Relaxed structures: C2/m NbAs2(10-1) on Fm-3m PtSn2(110)

4 cells of NbAs2(10-1) on 4 of PtSn2(110), with [1-11] along [1-10]; the film is strained by +1.9% and −3.0% in the plane and +0.7% along its normal. The learned potential PET-MAD placed the film on the substrate, for up to three pairs of terminations. DFT then relaxed up to 6 Å on each side of the interface, with the rest of the substrate held and the rest of the film rigid, and the same atoms of each slab alone.

The interface (64 As, 32 Nb, 24 Pt and 48 Sn atoms), relaxed in r2SCAN+rVV10:
168
Lattice="-9.1287 0 0 -4.5643 -12.9099 0 0 0 40.32" pbc="T T F"
Sn -9.132 -11.322 6.586
Sn -4.567 -11.322 6.586
Sn -9.133 -8.044 6.597
Sn -4.569 -8.044 6.597
Sn -9.132 -4.867 6.586
Sn -4.567 -4.867 6.586
Sn -9.133 -1.589 6.597
Sn -4.569 -1.589 6.597
Pt -11.415 -9.678 6.853
Pt -6.85 -9.678 6.853
Pt -6.85 -3.223 6.853
Pt -2.286 -3.223 6.853
Sn -11.412 -11.317 8.947
Sn -6.847 -11.317 8.947
Sn -6.847 -4.862 8.947
Sn -2.283 -4.862 8.947
Pt -9.129 -12.908 9.029
Pt -4.565 -12.908 9.029
Sn -11.411 -8.045 8.95
Sn -6.847 -8.045 8.95
Pt -9.129 -6.453 9.029
Pt -4.565 -6.453 9.029
Sn -6.847 -1.59 8.95
Sn -2.283 -1.59 8.95
Sn -9.129 -11.296 11.244
Sn -4.564 -11.296 11.244
Pt -11.411 -9.682 11.244
Pt -6.846 -9.682 11.244
Sn -9.129 -8.069 11.244
Sn -4.564 -8.069 11.244
Sn -9.129 -4.841 11.244
Sn -4.564 -4.841 11.244
Pt -6.846 -3.228 11.244
Pt -2.282 -3.228 11.244
Sn -9.129 -1.614 11.244
Sn -4.564 -1.614 11.244
Sn -11.411 -11.296 13.526
Sn -6.846 -11.296 13.526
Sn -11.411 -8.069 13.526
Sn -6.847 -8.069 13.526
Pt -9.129 -6.455 13.526
Pt -4.564 -6.455 13.526
Sn -6.846 -4.841 13.526
Sn -2.282 -4.841 13.526
Sn -6.846 -1.614 13.526
Sn -2.282 -1.614 13.526
Pt -4.564 0 13.526
Pt 0 0 13.526
Sn -9.189 -11.269 15.73
Pt -11.438 -9.642 15.74
Sn -9.115 -8.131 15.736
Pt -2.283 -3.287 15.717
Sn -4.508 -11.301 15.835
Pt -6.779 -9.655 15.775
Sn -4.499 -8.001 15.838
Sn -9.124 -4.849 15.795
Sn -4.61 -4.809 15.808
Pt -6.903 -3.179 15.839
Sn -4.508 -1.675 15.771
Sn -9.279 -1.581 15.978
Sn -6.949 -11.55 17.824
Pt -4.651 -0.045 17.822
Pt -9.094 -6.587 17.862
Sn -6.686 -8.03 18.023
Pt -4.531 -6.289 18.052
Sn -2.148 -4.711 18.107
Sn -6.945 -1.469 18.089
Pt -4.55 -12.74 18.152
Sn -11.295 -11.207 18.195
Sn -11.456 -8.018 18.201
Sn -6.894 -4.779 18.173
Sn -3.595 -2.074 19.218
As -9.442 -3.674 20.036
As -7.17 -10.154 20.087
As -1.362 -0.468 20.114
As -8.345 -6.942 20.186
As -3.706 -8.916 20.541
As -4.892 -5.703 20.493
As -6.013 -2.538 20.511
As -11.686 -12.077 20.726
Nb -4.911 -11.137 21.219
Nb -6.069 -7.951 21.172
Nb -7.241 -4.724 21.195
Nb -8.308 -1.446 21.158
Nb -7.646 -12.204 21.803
Nb -8.799 -8.986 21.83
Nb -9.978 -5.738 21.806
Nb -1.959 -2.496 21.79
As -11.234 -8.078 22.208
As -3.255 -4.83 22.157
As -4.379 -1.565 22.221
As -10.034 -11.268 22.29
As -8.911 -3.486 22.933
As -6.618 -9.973 22.972
As -7.78 -6.755 22.968
As -0.921 -0.284 22.971
As -3.838 -10.649 23.65
As -4.977 -7.419 23.63
As -6.114 -4.191 23.632
As -7.26 -0.97 23.639
As -8.397 -12.555 24.316
As -9.548 -9.314 24.329
As -10.685 -6.076 24.309
As -2.699 -2.867 24.294
Nb -10.785 -11.62 24.831
Nb -11.93 -8.384 24.81
Nb -3.942 -5.162 24.799
Nb -5.081 -1.939 24.821
Nb -13.514 -12.703 25.391
Nb -5.526 -9.475 25.391
Nb -6.667 -6.248 25.391
Nb -7.808 -3.02 25.391
As -6.782 -11.805 25.933
As -7.923 -8.578 25.933
As -9.064 -5.35 25.933
As -1.077 -2.123 25.933
As -12.489 -10.447 26.58
As -4.501 -7.22 26.58
As -5.642 -3.992 26.58
As -6.783 -0.765 26.58
As -9.703 -11.143 27.296
As -10.844 -7.916 27.296
As -2.856 -4.688 27.296
As -3.997 -1.461 27.296
As -6.284 -9.793 27.934
As -7.425 -6.566 27.934
As -8.566 -3.338 27.934
As -0.578 -0.111 27.934
Nb -7.536 -12.116 28.484
Nb -8.677 -8.888 28.484
Nb -9.818 -5.661 28.484
Nb -1.831 -2.433 28.484
Nb -11.412 -9.992 29.066
Nb -3.424 -6.765 29.066
Nb -4.565 -3.537 29.066
Nb -5.706 -0.31 29.066
As -12.668 -12.303 29.569
As -4.681 -9.075 29.569
As -5.822 -5.848 29.569
As -6.963 -2.62 29.569
As -9.245 -10.972 30.222
As -10.387 -7.745 30.222
As -2.399 -4.517 30.222
As -3.54 -1.29 30.222
As -6.449 -11.638 30.887
As -7.59 -8.411 30.887
As -8.731 -5.183 30.887
As -0.744 -1.956 30.887
As -12.112 -10.303 31.705
As -4.125 -7.076 31.705
As -5.266 -3.848 31.705
As -6.407 -0.621 31.705
Nb -13.437 -12.632 32.083
Nb -5.449 -9.405 32.083
Nb -6.59 -6.177 32.083
Nb -7.731 -2.95 32.083
Nb -8.182 -10.489 32.613
Nb -9.323 -7.262 32.613
Nb -10.464 -4.034 32.613
Nb -2.476 -0.807 32.613
As -9.357 -12.744 33.314
As -10.498 -9.516 33.314
As -2.511 -6.289 33.314
As -3.652 -3.061 33.314
As -5.978 -11.456 33.775
As -7.119 -8.228 33.775
As -8.26 -5.001 33.775
As -9.401 -1.773 33.775

The strained slab of C2/m NbAs2(10-1) alone (64 As and 32 Nb atoms), relaxed in r2SCAN+rVV10:
96
Lattice="-9.1287 0 0 -4.5643 -12.9099 0 0 0 26.88" pbc="T T F"
As -7.162 -10.182 6.562
As -8.303 -6.955 6.562
As -9.444 -3.728 6.562
As -1.457 -0.5 6.562
As -11.754 -12.11 7.099
As -3.766 -8.883 7.099
As -4.907 -5.655 7.099
As -6.048 -2.428 7.099
Nb -4.936 -11.137 7.727
Nb -6.077 -7.91 7.727
Nb -7.218 -4.682 7.727
Nb -8.36 -1.455 7.727
Nb -7.669 -12.215 8.276
Nb -8.81 -8.988 8.276
Nb -9.951 -5.76 8.276
Nb -1.964 -2.533 8.276
As -10.114 -11.316 8.694
As -11.255 -8.088 8.694
As -3.268 -4.861 8.694
As -4.409 -1.633 8.694
As -6.648 -9.971 9.457
As -7.789 -6.744 9.457
As -8.93 -3.516 9.457
As -0.942 -0.288 9.457
As -3.859 -10.661 10.153
As -5 -7.434 10.153
As -6.141 -4.206 10.153
As -7.282 -0.979 10.153
As -8.402 -12.547 10.804
As -9.543 -9.319 10.804
As -10.685 -6.092 10.804
As -2.697 -2.865 10.804
Nb -10.788 -11.621 11.312
Nb -11.929 -8.394 11.312
Nb -3.941 -5.166 11.312
Nb -5.082 -1.939 11.312
Nb -13.522 -12.71 11.893
Nb -5.534 -9.482 11.893
Nb -6.675 -6.255 11.893
Nb -7.816 -3.027 11.893
As -6.79 -11.812 12.435
As -7.931 -8.585 12.435
As -9.072 -5.357 12.435
As -1.085 -2.13 12.435
As -12.497 -10.454 13.082
As -4.509 -7.227 13.082
As -5.65 -3.999 13.082
As -6.791 -0.772 13.082
As -9.71 -11.15 13.798
As -10.852 -7.923 13.798
As -2.864 -4.696 13.798
As -4.005 -1.468 13.798
As -6.291 -9.801 14.436
As -7.433 -6.573 14.436
As -8.574 -3.346 14.436
As -0.586 -0.118 14.436
Nb -7.544 -12.123 14.986
Nb -8.685 -8.895 14.986
Nb -9.826 -5.668 14.986
Nb -1.839 -2.441 14.986
Nb -11.42 -9.999 15.568
Nb -3.432 -6.772 15.568
Nb -4.573 -3.544 15.568
Nb -5.714 -0.317 15.568
As -12.676 -12.31 16.071
As -4.689 -9.082 16.071
As -5.83 -5.855 16.071
As -6.971 -2.627 16.071
As -9.253 -10.979 16.724
As -10.395 -7.752 16.724
As -2.407 -4.524 16.724
As -3.548 -1.297 16.724
As -6.457 -11.646 17.389
As -7.598 -8.418 17.389
As -8.739 -5.191 17.389
As -0.751 -1.963 17.389
As -12.12 -10.31 18.207
As -4.133 -7.083 18.207
As -5.274 -3.856 18.207
As -6.415 -0.628 18.207
Nb -13.444 -12.639 18.585
Nb -5.457 -9.412 18.585
Nb -6.598 -6.184 18.585
Nb -7.739 -2.957 18.585
Nb -8.19 -10.496 19.115
Nb -9.331 -7.269 19.115
Nb -10.472 -4.041 19.115
Nb -2.484 -0.814 19.115
As -9.365 -12.751 19.816
As -10.506 -9.523 19.816
As -2.519 -6.296 19.816
As -3.66 -3.068 19.816
As -5.986 -11.463 20.277
As -7.127 -8.235 20.277
As -8.268 -5.008 20.277
As -9.409 -1.78 20.277
